Relaxed structures from a DFT study of Co at the Σ7 (321)[-111] symmetric tilt grain boundary in fcc Cu

They can include metastable forms and reference structures, such as a clean host or a free molecule. Learned potentials proposed many of the starting structures, and made any amorphous part.

A periodic cell (CoCu199, net moment 1.9 μB), relaxed in r2SCAN with the first 32 atoms held:
200
Lattice="8.2576 -3.8621 0 8.2576 7.7243 0 0 0 24.3917" pbc="T T T"
Cu 5.228 -0.902 0.662
Cu 3.164 2.96 0.662
Cu 9.357 2.96 0.662
Cu 7.293 6.822 0.662
Cu 3.298 0.558 1.048
Cu 9.491 0.558 1.048
Cu 7.427 4.42 1.048
Cu 13.62 4.42 1.048
Cu 9.492 -2.159 1.667
Cu 7.427 1.703 1.667
Cu 13.621 1.704 1.667
Cu 11.556 5.566 1.667
Cu 7.43 -0.774 1.836
Cu 5.365 3.088 1.836
Cu 11.559 3.088 1.836
Cu 9.494 6.95 1.836
Cu 4.968 -0.919 22.712
Cu 11.162 -0.919 22.712
Cu 9.097 2.943 22.712
Cu 15.29 2.943 22.712
Cu 6.919 -2.384 23.582
Cu 4.854 1.478 23.582
Cu 11.048 1.478 23.582
Cu 8.983 5.34 23.582
Cu 0.879 0.191 23.867
Cu 7.073 0.191 23.867
Cu 5.008 4.053 23.867
Cu 11.202 4.053 23.867
Cu 2.865 -1.233 23.986
Cu 9.059 -1.233 23.986
Cu 6.994 2.629 23.986
Cu 13.188 2.629 23.986
Cu 7.429 -3.18 2.499
Cu 5.365 0.683 2.499
Cu 11.558 0.683 2.499
Cu 9.494 4.545 2.498
Cu 5.383 -1.781 3.007
Cu 3.319 2.082 3.007
Cu 9.512 2.081 3.007
Cu 7.447 5.944 3.007
Cu 3.283 -0.413 3.416
Cu 9.477 -0.414 3.415
Cu 7.412 3.448 3.416
Cu 13.605 3.449 3.416
Cu 1.232 0.918 3.949
Cu 7.425 0.918 3.949
Cu 5.361 4.78 3.949
Cu 11.554 4.78 3.949
Cu 7.434 -1.532 4.38
Cu 5.369 2.331 4.381
Cu 11.563 2.331 4.38
Cu 9.498 6.192 4.38
Cu 5.351 -0.143 4.889
Cu 11.545 -0.143 4.889
Cu 9.481 3.719 4.888
Cu 15.673 3.719 4.889
Cu 3.293 1.23 5.369
Cu 9.487 1.23 5.369
Cu 7.422 5.092 5.37
Cu 13.615 5.092 5.37
Cu 3.288 -1.256 5.814
Cu 9.481 -1.256 5.814
Cu 7.417 2.607 5.815
Cu 13.61 2.606 5.816
Cu 1.225 0.11 6.316
Cu 7.419 0.111 6.316
Cu 5.355 3.973 6.318
Cu 11.549 3.973 6.317
Cu 7.411 -2.357 6.802
Cu 5.346 1.506 6.803
Cu 11.54 1.506 6.802
Cu 9.476 5.367 6.803
Cu 5.35 -0.961 7.265
Cu 3.286 2.901 7.263
Cu 9.48 2.902 7.262
Cu 7.415 6.763 7.265
Cu 3.285 0.393 7.754
Cu 9.48 0.393 7.754
Cu 7.416 4.255 7.757
Cu 13.609 4.255 7.757
Cu 9.47 -2.094 8.186
Cu 7.406 1.769 8.187
Cu 13.6 1.768 8.19
Cu 11.535 5.63 8.188
Cu 7.415 -0.723 8.714
Cu 5.351 3.14 8.718
Cu 11.544 3.139 8.718
Cu 9.479 7.001 8.716
Cu 5.319 0.707 9.25
Cu 7.387 -3.157 9.251
Cu 11.516 0.707 9.251
Cu 9.452 4.569 9.252
Cu 5.358 -1.763 9.598
Cu 3.292 2.102 9.595
Cu 9.485 2.101 9.592
Cu 7.421 5.962 9.598
Cu 3.277 -0.497 10.133
Cu 9.467 -0.496 10.13
Cu 7.404 3.364 10.137
Cu 13.595 3.364 10.137
Cu 1.207 0.924 10.517
Cu 7.392 0.923 10.515
Cu 5.335 4.786 10.52
Cu 11.53 4.783 10.519
Cu 7.52 -1.473 11.401
Cu 5.452 2.393 11.406
Cu 11.644 2.384 11.419
Cu 9.586 6.252 11.4
Cu 5.303 -0.184 11.674
Cu 11.486 -0.182 11.678
Cu 9.432 3.68 11.673
Cu 15.623 3.679 11.674
Cu 3.313 1.239 11.783
Cu 9.491 1.243 11.777
Cu 7.442 5.103 11.786
Cu 13.634 5.102 11.787
Cu 0.967 0.896 12.86
Cu 7.164 0.895 12.861
Cu 5.1 4.755 12.864
Cu 11.291 4.762 12.861
Cu 2.91 -0.558 13.241
Cu 9.112 -0.558 13.236
Cu 7.044 3.301 13.236
Cu 13.231 3.301 13.238
Cu 4.971 -1.705 13.866
Cu 2.911 2.147 13.864
Cu 9.105 2.159 13.864
Cu 7.037 6.023 13.865
Cu 7.03 -3.089 14.037
Cu 4.97 0.767 14.038
Cu 9.094 4.637 14.037
Co 11.162 0.76 14.064
Cu 7.034 -0.685 14.697
Cu 4.974 3.172 14.695
Cu 11.164 3.183 14.698
Cu 9.098 7.043 14.699
Cu 9.078 -2.079 15.203
Cu 7.014 1.78 15.204
Cu 13.209 1.785 15.206
Cu 11.14 5.646 15.206
Cu 2.917 0.412 15.617
Cu 9.107 0.413 15.615
Cu 7.047 4.275 15.61
Cu 13.24 4.277 15.614
Cu 4.968 -0.918 16.147
Cu 11.161 -0.915 16.143
Cu 9.098 2.944 16.145
Cu 15.29 2.946 16.147
Cu 7.023 -2.329 16.577
Cu 4.958 1.531 16.579
Cu 11.151 1.534 16.58
Cu 9.086 5.394 16.577
Cu 0.845 0.145 17.087
Cu 7.036 0.144 17.088
Cu 4.973 4.007 17.082
Cu 11.167 4.008 17.088
Cu 2.9 -1.228 17.568
Cu 9.094 -1.228 17.568
Cu 7.03 2.635 17.566
Cu 13.224 2.635 17.568
Cu 2.904 1.258 18.011
Cu 9.097 1.257 18.013
Cu 7.033 5.118 18.01
Cu 13.227 5.119 18.012
Cu 4.963 -0.109 18.514
Cu 11.158 -0.109 18.514
Cu 9.093 3.753 18.513
Cu 15.287 3.753 18.514
Cu 7.035 -1.503 18.999
Cu 4.971 2.36 18.998
Cu 11.164 2.36 19
Cu 9.099 6.222 18.999
Cu 9.095 -2.898 19.462
Cu 7.03 0.964 19.462
Cu 13.224 0.964 19.46
Cu 11.159 4.826 19.462
Cu 2.898 -0.39 19.953
Cu 9.092 -0.39 19.952
Cu 7.027 3.472 19.951
Cu 13.22 3.472 19.953
Cu 4.971 -1.765 20.383
Cu 2.907 2.097 20.383
Cu 9.099 2.098 20.383
Cu 7.035 5.959 20.383
Cu 7.024 -3.136 20.911
Cu 4.959 0.727 20.911
Cu 11.153 0.726 20.911
Cu 9.088 4.588 20.91
Cu 7.05 -0.701 21.447
Cu 4.985 3.162 21.446
Cu 11.178 3.161 21.448
Cu 9.113 7.023 21.447
Cu 9.079 -2.094 21.794
Cu 7.015 1.768 21.794
Cu 13.208 1.768 21.794
Cu 11.143 5.63 21.794
Cu 2.901 0.5 22.329
Cu 9.095 0.5 22.329
Cu 7.03 4.362 22.328
Cu 13.223 4.362 22.329

A periodic cell (CoCu199, net moment 1.9 μB), relaxed in r2SCAN with the first 32 atoms held:
200
Lattice="8.2576 -3.8621 0 8.2576 7.7243 0 0 0 24.3917" pbc="T T T"
Cu 5.228 -0.902 0.662
Cu 3.164 2.96 0.662
Cu 9.357 2.96 0.662
Cu 7.293 6.822 0.662
Cu 3.298 0.558 1.048
Cu 9.491 0.558 1.048
Cu 7.427 4.42 1.048
Cu 13.62 4.42 1.048
Cu 9.492 -2.159 1.667
Cu 7.427 1.703 1.667
Cu 13.621 1.704 1.667
Cu 11.556 5.566 1.667
Cu 7.43 -0.774 1.836
Cu 5.365 3.088 1.836
Cu 11.559 3.088 1.836
Cu 9.494 6.95 1.836
Cu 4.968 -0.919 22.712
Cu 11.162 -0.919 22.712
Cu 9.097 2.943 22.712
Cu 15.29 2.943 22.712
Cu 6.919 -2.384 23.582
Cu 4.854 1.478 23.582
Cu 11.048 1.478 23.582
Cu 8.983 5.34 23.582
Cu 0.879 0.191 23.867
Cu 7.073 0.191 23.867
Cu 5.008 4.053 23.867
Cu 11.202 4.053 23.867
Cu 2.865 -1.233 23.986
Cu 9.059 -1.233 23.986
Cu 6.994 2.629 23.986
Cu 13.188 2.629 23.986
Cu 7.431 -3.18 2.499
Cu 5.367 0.682 2.499
Cu 11.56 0.683 2.498
Cu 9.495 4.544 2.499
Cu 5.385 -1.782 3.007
Cu 3.321 2.081 3.007
Cu 9.514 2.08 3.007
Cu 7.45 5.943 3.007
Cu 3.287 -0.415 3.415
Cu 9.481 -0.414 3.415
Cu 7.416 3.447 3.416
Cu 13.609 3.448 3.415
Cu 1.236 0.916 3.947
Cu 7.43 0.918 3.949
Cu 5.366 4.779 3.949
Cu 11.558 4.777 3.947
Cu 7.439 -1.533 4.378
Cu 5.374 2.329 4.38
Cu 11.568 2.329 4.379
Cu 9.503 6.191 4.378
Cu 5.358 -0.145 4.889
Cu 11.552 -0.144 4.888
Cu 9.487 3.717 4.889
Cu 15.68 3.717 4.888
Cu 3.3 1.227 5.367
Cu 9.494 1.228 5.369
Cu 7.429 5.09 5.37
Cu 13.622 5.09 5.368
Cu 3.295 -1.261 5.811
Cu 9.489 -1.258 5.811
Cu 7.425 2.605 5.814
Cu 13.618 2.605 5.813
Cu 1.234 0.108 6.313
Cu 7.429 0.109 6.316
Cu 5.364 3.971 6.318
Cu 11.557 3.97 6.316
Cu 7.419 -2.359 6.799
Cu 5.357 1.503 6.801
Cu 11.551 1.502 6.802
Cu 9.485 5.365 6.802
Cu 5.36 -0.965 7.263
Cu 3.295 2.896 7.259
Cu 9.489 2.897 7.265
Cu 7.426 6.761 7.264
Cu 3.297 0.386 7.747
Cu 9.493 0.389 7.754
Cu 7.427 4.254 7.757
Cu 13.62 4.254 7.754
Cu 9.479 -2.099 8.182
Cu 7.419 1.767 8.187
Cu 13.615 1.768 8.185
Cu 11.547 5.627 8.188
Cu 7.427 -0.725 8.713
Cu 5.364 3.136 8.717
Cu 11.558 3.135 8.714
Cu 9.495 7 8.713
Cu 7.4 -3.158 9.249
Cu 5.333 0.701 9.245
Cu 11.537 0.695 9.248
Cu 9.467 4.563 9.248
Cu 5.37 -1.765 9.598
Cu 3.301 2.085 9.584
Cu 9.504 2.09 9.598
Cu 7.441 5.962 9.599
Cu 3.286 -0.498 10.135
Cu 9.481 -0.501 10.131
Cu 7.424 3.365 10.133
Cu 13.611 3.368 10.134
Cu 1.216 0.921 10.518
Cu 7.405 0.923 10.516
Cu 5.36 4.792 10.514
Cu 11.543 4.783 10.518
Cu 7.526 -1.47 11.396
Cu 5.452 2.396 11.377
Cu 11.651 2.379 11.382
Cu 9.59 6.249 11.389
Cu 5.303 -0.183 11.671
Co 11.49 -0.172 11.678
Cu 9.44 3.676 11.673
Cu 15.631 3.677 11.674
Cu 3.316 1.246 11.788
Cu 9.496 1.24 11.792
Cu 7.453 5.101 11.792
Cu 13.644 5.103 11.791
Cu 9.219 -2.949 12.86
Cu 7.148 0.904 12.859
Cu 13.344 0.905 12.861
Cu 11.285 4.767 12.86
Cu 2.894 -0.554 13.236
Cu 7.024 3.304 13.237
Cu 13.217 3.307 13.238
Cu 9.087 -0.548 13.253
Cu 4.957 -1.695 13.864
Cu 2.891 2.165 13.868
Cu 9.087 2.163 13.869
Cu 7.022 6.028 13.864
Cu 7.017 -3.082 14.032
Cu 4.951 0.779 14.034
Cu 9.082 4.641 14.032
Cu 11.146 0.775 14.062
Cu 7.017 -0.677 14.699
Cu 4.955 3.182 14.695
Cu 11.148 3.185 14.698
Cu 9.083 7.048 14.694
Cu 9.061 -2.076 15.208
Cu 6.999 1.785 15.205
Cu 13.194 1.788 15.206
Cu 11.126 5.649 15.202
Cu 2.902 0.418 15.612
Cu 9.094 0.419 15.622
Cu 7.033 4.28 15.608
Cu 13.226 4.282 15.61
Cu 4.953 -0.913 16.146
Cu 9.084 2.95 16.148
Cu 15.277 2.95 16.145
Cu 11.147 -0.915 16.151
Cu 7.008 -2.325 16.577
Cu 4.945 1.537 16.576
Cu 11.139 1.538 16.583
Cu 9.073 5.4 16.574
Cu 0.832 0.147 17.087
Cu 7.024 0.148 17.089
Cu 4.962 4.01 17.085
Cu 11.156 4.011 17.086
Cu 2.889 -1.225 17.566
Cu 9.082 -1.225 17.57
Cu 7.019 2.638 17.565
Cu 13.213 2.639 17.566
Cu 2.894 1.259 18.012
Cu 9.086 1.261 18.014
Cu 7.023 5.122 18.009
Cu 13.217 5.123 18.01
Cu 4.954 -0.106 18.513
Cu 11.148 -0.105 18.515
Cu 9.084 3.758 18.513
Cu 15.277 3.757 18.512
Cu 7.026 -1.5 19
Cu 4.962 2.363 18.998
Cu 11.156 2.364 19.001
Cu 9.091 6.224 18.998
Cu 9.087 -2.896 19.462
Cu 7.022 0.967 19.461
Cu 13.216 0.967 19.46
Cu 11.152 4.829 19.461
Cu 2.892 -0.388 19.952
Cu 9.085 -0.388 19.953
Cu 7.021 3.475 19.951
Cu 13.214 3.475 19.951
Cu 4.965 -1.763 20.383
Cu 2.9 2.099 20.383
Cu 9.093 2.1 20.384
Cu 7.029 5.961 20.382
Cu 7.019 -3.134 20.911
Cu 4.955 0.728 20.911
Cu 11.148 0.728 20.912
Cu 9.084 4.59 20.911
Cu 7.046 -0.699 21.446
Cu 4.982 3.163 21.446
Cu 11.175 3.163 21.447
Cu 9.11 7.025 21.446
Cu 9.076 -2.093 21.795
Cu 7.011 1.77 21.794
Cu 13.205 1.77 21.794
Cu 11.14 5.631 21.794
Cu 2.899 0.5 22.329
Cu 9.092 0.501 22.329
Cu 7.028 4.363 22.328
Cu 13.221 4.363 22.329

A periodic cell (CoCu199, net moment 1.9 μB), relaxed in r2SCAN with the first 32 atoms held:
200
Lattice="8.2576 -3.8621 0 8.2576 7.7243 0 0 0 24.3917" pbc="T T T"
Cu 5.228 -0.902 0.662
Cu 3.164 2.96 0.662
Cu 9.357 2.96 0.662
Cu 7.293 6.822 0.662
Cu 3.298 0.558 1.048
Cu 9.491 0.558 1.048
Cu 7.427 4.42 1.048
Cu 13.62 4.42 1.048
Cu 9.492 -2.159 1.667
Cu 7.427 1.703 1.667
Cu 13.621 1.704 1.667
Cu 11.556 5.566 1.667
Cu 7.43 -0.774 1.836
Cu 5.365 3.088 1.836
Cu 11.559 3.088 1.836
Cu 9.494 6.95 1.836
Cu 4.968 -0.919 22.712
Cu 11.162 -0.919 22.712
Cu 9.097 2.943 22.712
Cu 15.29 2.943 22.712
Cu 6.919 -2.384 23.582
Cu 4.854 1.478 23.582
Cu 11.048 1.478 23.582
Cu 8.983 5.34 23.582
Cu 0.879 0.191 23.867
Cu 7.073 0.191 23.867
Cu 5.008 4.053 23.867
Cu 11.202 4.053 23.867
Cu 2.865 -1.233 23.986
Cu 9.059 -1.233 23.986
Cu 6.994 2.629 23.986
Cu 13.188 2.629 23.986
Cu 7.429 -3.18 2.498
Cu 5.365 0.683 2.499
Cu 11.558 0.683 2.499
Cu 9.494 4.545 2.499
Cu 5.383 -1.781 3.007
Cu 3.319 2.082 3.007
Cu 9.512 2.081 3.007
Cu 7.448 5.943 3.007
Cu 3.283 -0.414 3.416
Cu 9.477 -0.414 3.416
Cu 7.413 3.448 3.414
Cu 13.606 3.448 3.415
Cu 1.232 0.918 3.949
Cu 7.426 0.918 3.948
Cu 5.362 4.78 3.948
Cu 11.554 4.779 3.948
Cu 7.434 -1.532 4.379
Cu 5.37 2.33 4.379
Cu 11.563 2.33 4.38
Cu 9.499 6.192 4.38
Cu 5.352 -0.143 4.889
Cu 11.546 -0.143 4.889
Cu 9.482 3.719 4.89
Cu 15.675 3.718 4.888
Cu 3.294 1.23 5.369
Cu 9.488 1.229 5.37
Cu 7.423 5.091 5.369
Cu 13.616 5.091 5.369
Cu 3.289 -1.256 5.813
Cu 9.482 -1.256 5.815
Cu 7.418 2.607 5.812
Cu 13.611 2.606 5.814
Cu 1.227 0.11 6.316
Cu 7.42 0.11 6.314
Cu 5.357 3.972 6.316
Cu 11.55 3.972 6.316
Cu 7.412 -2.359 6.8
Cu 5.347 1.505 6.801
Cu 11.542 1.504 6.803
Cu 9.477 5.367 6.802
Cu 5.351 -0.963 7.263
Cu 3.287 2.9 7.264
Cu 9.482 2.9 7.265
Cu 7.416 6.761 7.263
Cu 3.288 0.393 7.755
Cu 9.481 0.392 7.757
Cu 7.418 4.254 7.755
Cu 13.611 4.254 7.754
Cu 9.472 -2.095 8.187
Cu 7.409 1.769 8.18
Cu 13.602 1.768 8.187
Cu 11.536 5.629 8.186
Cu 7.416 -0.726 8.709
Cu 5.352 3.139 8.715
Cu 11.547 3.138 8.717
Cu 9.48 7.001 8.713
Cu 7.39 -3.158 9.249
Cu 5.322 0.706 9.249
Cu 11.518 0.704 9.252
Cu 9.454 4.567 9.252
Cu 5.357 -1.766 9.595
Cu 3.292 2.1 9.596
Cu 9.49 2.099 9.6
Cu 7.424 5.96 9.598
Cu 3.274 -0.498 10.131
Cu 9.467 -0.499 10.135
Cu 7.406 3.365 10.133
Cu 13.601 3.366 10.133
Cu 1.208 0.921 10.518
Cu 7.401 0.923 10.501
Cu 5.337 4.786 10.517
Cu 11.53 4.785 10.519
Cu 7.515 -1.472 11.397
Cu 5.457 2.392 11.408
Cu 11.647 2.388 11.397
Cu 9.584 6.248 11.399
Cu 5.297 -0.189 11.669
Cu 11.496 -0.184 11.671
Cu 9.428 3.674 11.678
Cu 15.623 3.677 11.674
Cu 3.313 1.238 11.785
Cu 9.503 1.234 11.79
Cu 7.44 5.101 11.787
Cu 13.633 5.098 11.786
Co 7.16 0.911 12.84
Cu 0.967 0.896 12.86
Cu 13.348 0.904 12.86
Cu 11.289 4.76 12.861
Cu 2.903 -0.56 13.239
Cu 9.091 -0.564 13.242
Cu 13.226 3.305 13.242
Cu 7.031 3.316 13.254
Cu 4.971 -1.697 13.863
Cu 2.9 2.16 13.864
Cu 9.096 2.171 13.865
Cu 7.03 6.025 13.865
Cu 7.027 -3.084 14.038
Cu 4.963 0.776 14.028
Cu 11.151 0.775 14.035
Cu 9.093 4.644 14.037
Cu 7.032 -0.676 14.704
Cu 4.963 3.178 14.696
Cu 11.158 3.183 14.701
Cu 9.091 7.045 14.7
Cu 9.073 -2.079 15.207
Cu 7.008 1.785 15.209
Cu 13.199 1.782 15.204
Cu 11.138 5.647 15.204
Cu 2.914 0.415 15.611
Cu 9.107 0.419 15.61
Cu 7.04 4.281 15.618
Cu 13.236 4.279 15.611
Cu 4.964 -0.916 16.147
Cu 11.156 -0.915 16.145
Cu 9.093 2.949 16.149
Cu 15.284 2.948 16.147
Cu 7.018 -2.328 16.58
Cu 4.953 1.535 16.577
Cu 11.147 1.535 16.578
Cu 9.082 5.398 16.578
Cu 0.84 0.146 17.088
Cu 7.034 0.147 17.092
Cu 4.968 4.008 17.087
Cu 11.163 4.009 17.088
Cu 2.897 -1.226 17.566
Cu 9.091 -1.225 17.566
Cu 7.026 2.637 17.57
Cu 13.219 2.636 17.566
Cu 2.901 1.259 18.01
Cu 9.094 1.259 18.011
Cu 7.03 5.121 18.012
Cu 13.223 5.121 18.012
Cu 4.961 -0.107 18.513
Cu 11.154 -0.106 18.512
Cu 9.09 3.756 18.514
Cu 15.283 3.755 18.515
Cu 7.033 -1.502 19
Cu 4.967 2.361 18.999
Cu 11.161 2.361 18.999
Cu 9.097 6.224 18.999
Cu 9.092 -2.896 19.462
Cu 7.028 0.966 19.463
Cu 13.22 0.966 19.461
Cu 11.156 4.828 19.462
Cu 2.896 -0.388 19.952
Cu 9.089 -0.388 19.952
Cu 7.025 3.474 19.954
Cu 13.218 3.474 19.952
Cu 4.968 -1.764 20.383
Cu 2.904 2.099 20.382
Cu 9.097 2.099 20.383
Cu 7.033 5.96 20.384
Cu 7.022 -3.135 20.912
Cu 4.958 0.727 20.911
Cu 11.151 0.727 20.91
Cu 9.086 4.59 20.912
Cu 7.048 -0.7 21.447
Cu 4.984 3.162 21.447
Cu 11.177 3.162 21.446
Cu 9.113 7.025 21.446
Cu 9.078 -2.093 21.794
Cu 7.013 1.769 21.795
Cu 13.206 1.769 21.794
Cu 11.143 5.631 21.794
Cu 2.901 0.501 22.328
Cu 9.094 0.501 22.329
Cu 7.029 4.363 22.33
Cu 13.222 4.363 22.329

A periodic cell (CoCu199, net moment 2 μB), relaxed in r2SCAN with the first 32 atoms held:
200
Lattice="8.2576 -3.8621 0 8.2576 7.7243 0 0 0 24.3917" pbc="T T T"
Cu 5.228 -0.902 0.662
Cu 3.164 2.96 0.662
Cu 9.357 2.96 0.662
Cu 7.293 6.822 0.662
Cu 3.298 0.558 1.048
Cu 9.491 0.558 1.048
Cu 7.427 4.42 1.048
Cu 13.62 4.42 1.048
Cu 9.492 -2.159 1.667
Cu 7.427 1.703 1.667
Cu 13.621 1.704 1.667
Cu 11.556 5.566 1.667
Cu 7.43 -0.774 1.836
Cu 5.365 3.088 1.836
Cu 11.559 3.088 1.836
Cu 9.494 6.95 1.836
Cu 4.968 -0.919 22.712
Cu 11.162 -0.919 22.712
Cu 9.097 2.943 22.712
Cu 15.29 2.943 22.712
Cu 6.919 -2.384 23.582
Cu 4.854 1.478 23.582
Cu 11.048 1.478 23.582
Cu 8.983 5.34 23.582
Cu 0.879 0.191 23.867
Cu 7.073 0.191 23.867
Cu 5.008 4.053 23.867
Cu 11.202 4.053 23.867
Cu 2.865 -1.233 23.986
Cu 9.059 -1.233 23.986
Cu 6.994 2.629 23.986
Cu 13.188 2.629 23.986
Cu 7.429 -3.179 2.499
Cu 5.364 0.684 2.499
Cu 11.558 0.683 2.499
Cu 9.493 4.546 2.498
Cu 5.383 -1.779 3.007
Cu 3.318 2.083 3.007
Cu 9.511 2.082 3.007
Cu 7.447 5.945 3.007
Cu 3.282 -0.411 3.416
Cu 9.476 -0.412 3.415
Cu 7.411 3.45 3.414
Cu 13.604 3.45 3.416
Cu 1.231 0.921 3.95
Cu 7.424 0.92 3.949
Cu 5.359 4.782 3.949
Cu 11.553 4.784 3.949
Cu 7.433 -1.529 4.38
Cu 5.368 2.333 4.379
Cu 11.56 2.333 4.379
Cu 9.497 6.196 4.38
Cu 5.35 -0.14 4.889
Cu 11.543 -0.14 4.89
Cu 9.478 3.723 4.886
Cu 15.672 3.722 4.889
Cu 3.291 1.234 5.37
Cu 9.484 1.232 5.369
Cu 7.42 5.095 5.369
Cu 13.613 5.096 5.369
Cu 9.48 -1.252 5.816
Cu 3.286 -1.25 5.815
Cu 7.414 2.61 5.813
Cu 13.607 2.61 5.814
Cu 1.223 0.117 6.318
Cu 7.417 0.115 6.317
Cu 5.352 3.977 6.317
Cu 11.545 3.978 6.315
Cu 7.409 -2.353 6.802
Cu 5.343 1.51 6.802
Cu 11.536 1.51 6.803
Cu 9.473 5.373 6.801
Cu 5.348 -0.956 7.265
Cu 3.283 2.906 7.266
Cu 9.475 2.907 7.256
Cu 7.412 6.766 7.264
Cu 3.283 0.401 7.757
Cu 9.477 0.396 7.759
Cu 7.412 4.259 7.756
Cu 13.606 4.261 7.753
Cu 9.467 -2.085 8.192
Cu 7.4 1.772 8.186
Cu 13.596 1.772 8.187
Cu 11.533 5.637 8.186
Cu 7.412 -0.718 8.716
Cu 5.347 3.145 8.718
Cu 11.542 3.147 8.713
Cu 9.476 7.011 8.718
Cu 7.383 -3.153 9.248
Cu 9.447 4.578 9.245
Cu 5.316 0.713 9.252
Cu 11.51 0.714 9.254
Cu 5.354 -1.757 9.598
Cu 3.287 2.111 9.6
Cu 9.479 2.114 9.578
Cu 7.418 5.966 9.597
Cu 3.271 -0.49 10.133
Cu 7.401 3.369 10.136
Cu 13.594 3.371 10.13
Cu 9.46 -0.489 10.152
Cu 1.199 0.933 10.521
Cu 7.391 0.925 10.517
Cu 5.328 4.79 10.52
Cu 11.521 4.795 10.516
Cu 7.501 -1.479 11.396
Cu 5.444 2.397 11.405
Cu 11.652 2.403 11.403
Cu 9.578 6.264 11.405
Cu 5.289 -0.18 11.676
Cu 11.475 -0.171 11.688
Cu 9.43 3.705 11.666
Cu 15.611 3.68 11.675
Cu 3.301 1.246 11.785
Cu 9.499 1.286 11.764
Cu 7.432 5.107 11.786
Cu 13.617 5.101 11.786
Cu 0.966 0.876 12.865
Cu 7.152 0.897 12.858
Cu 5.097 4.757 12.864
Cu 11.293 4.757 12.863
Cu 2.92 -0.563 13.237
Co 9.119 -0.556 13.176
Cu 7.044 3.302 13.237
Cu 13.238 3.3 13.244
Cu 4.978 -1.707 13.87
Cu 9.104 2.147 13.864
Cu 2.912 2.153 13.869
Cu 7.04 6.016 13.869
Cu 7.031 -3.094 14.041
Cu 4.968 0.767 14.047
Cu 9.098 4.626 14.042
Cu 11.166 0.765 14.057
Cu 7.046 -0.686 14.691
Cu 4.977 3.174 14.7
Cu 11.165 3.174 14.699
Cu 9.102 7.031 14.703
Cu 9.077 -2.086 15.198
Cu 7.018 1.775 15.203
Cu 13.211 1.779 15.209
Cu 11.145 5.639 15.205
Cu 2.92 0.408 15.615
Cu 9.117 0.402 15.605
Cu 7.05 4.27 15.614
Cu 13.241 4.271 15.615
Cu 4.972 -0.92 16.148
Cu 11.162 -0.925 16.148
Cu 9.099 2.937 16.145
Cu 15.293 2.941 16.149
Cu 7.024 -2.333 16.577
Cu 4.961 1.529 16.579
Cu 11.155 1.529 16.582
Cu 9.089 5.388 16.581
Cu 0.847 0.141 17.088
Cu 7.041 0.141 17.086
Cu 4.975 4.002 17.087
Cu 11.168 4.002 17.088
Cu 2.903 -1.231 17.567
Cu 9.096 -1.233 17.566
Cu 7.032 2.631 17.567
Cu 13.226 2.631 17.569
Cu 2.908 1.253 18.014
Cu 9.1 1.252 18.009
Cu 7.035 5.115 18.012
Cu 13.228 5.116 18.012
Cu 4.967 -0.112 18.513
Cu 11.159 -0.113 18.513
Cu 9.095 3.749 18.513
Cu 15.288 3.752 18.514
Cu 7.037 -1.505 18.998
Cu 4.973 2.357 19
Cu 11.165 2.357 19
Cu 9.101 6.218 19
Cu 9.097 -2.901 19.462
Cu 7.032 0.962 19.461
Cu 13.225 0.961 19.462
Cu 11.161 4.824 19.462
Cu 2.9 -0.393 19.953
Cu 9.093 -0.392 19.951
Cu 7.029 3.47 19.952
Cu 13.222 3.47 19.953
Cu 4.972 -1.767 20.383
Cu 2.907 2.095 20.384
Cu 9.1 2.095 20.383
Cu 7.036 5.958 20.383
Cu 7.025 -3.137 20.91
Cu 4.961 0.725 20.91
Cu 11.153 0.725 20.91
Cu 9.089 4.587 20.91
Cu 7.05 -0.702 21.447
Cu 4.986 3.159 21.447
Cu 11.179 3.16 21.447
Cu 9.114 7.022 21.448
Cu 9.08 -2.095 21.795
Cu 7.015 1.767 21.794
Cu 13.208 1.767 21.795
Cu 11.144 5.629 21.794
Cu 2.902 0.5 22.329
Cu 9.095 0.5 22.328
Cu 7.031 4.362 22.328
Cu 13.224 4.362 22.328
